Relaxed structures: Ba2AuO2I

In Ba2AuO2I, a fraction x of the Ba atoms was replaced by Sr. Every composition used one cell of 12 atoms with 4 of these sites, and the atoms and the lattice relaxed.

Ba3SrAu2O4I2 (Cm), relaxed in PBEsol:
{"group": "Cm", "cell": {"a": 20.586, "b": 4.261, "c": 7.394, "beta": 96.95}, "sites": [["Au", "2a", 0.0007, 0.5, 0.5108], ["Au", "2a", 0.0027, 0, 0.9902], ["Ba", "2a", 0.1219, 0, 0.3743], ["Ba", "2a", 0.3726, 0.5, 0.6248], ["Ba", "2a", 0.3767, 0, 0.125], ["I", "2a", 0.2461, 0, 0.7535], ["I", "2a", 0.2473, 0.5, 0.2441], ["O", "2a", 0.0981, 0.5, 0.5487], ["O", "2a", 0.1, 0, 0.0173], ["O", "2a", 0.4033, 0, 0.4696], ["O", "2a", 0.405, 0.5, 0.9663], ["Sr", "2a", 0.1256, 0.5, 0.8754]]}

BaSrAuO2I (C2/m), relaxed in PBEsol:
{"group": "C2/m", "cell": {"a": 20.431, "b": 4.195, "c": 7.306, "beta": 96.97}, "sites": [["Au", "2a", 0, 0, 0], ["Au", "2d", 0, 0.5, 0.5], ["Ba", "4i", 0.1247, 0, 0.3742], ["I", "4i", 0.2486, 0, 0.7582], ["O", "4i", 0.098, 0.5, 0.5476], ["O", "4i", 0.0982, 0, 0.0186], ["Sr", "4i", 0.125, 0.5, 0.876]]}

BaSr3Au2O4I2 (Cm), relaxed in PBEsol:
{"group": "Cm", "cell": {"a": 20.303, "b": 4.139, "c": 7.184, "beta": 96.82}, "sites": [["Au", "2a", 0.0004, 0, 0.0113], ["Au", "2a", 0.0027, 0.5, 0.4897], ["Ba", "2a", 0.3765, 0.5, 0.6259], ["I", "2a", 0.2462, 0, 0.7527], ["I", "2a", 0.2476, 0.5, 0.2457], ["O", "2a", 0.0994, 0, 0.035], ["O", "2a", 0.1013, 0.5, 0.5323], ["O", "2a", 0.4015, 0.5, 0.9839], ["O", "2a", 0.4037, 0, 0.4509], ["Sr", "2a", 0.1227, 0.5, 0.8748], ["Sr", "2a", 0.1265, 0, 0.3749], ["Sr", "2a", 0.3716, 0, 0.1229]]}
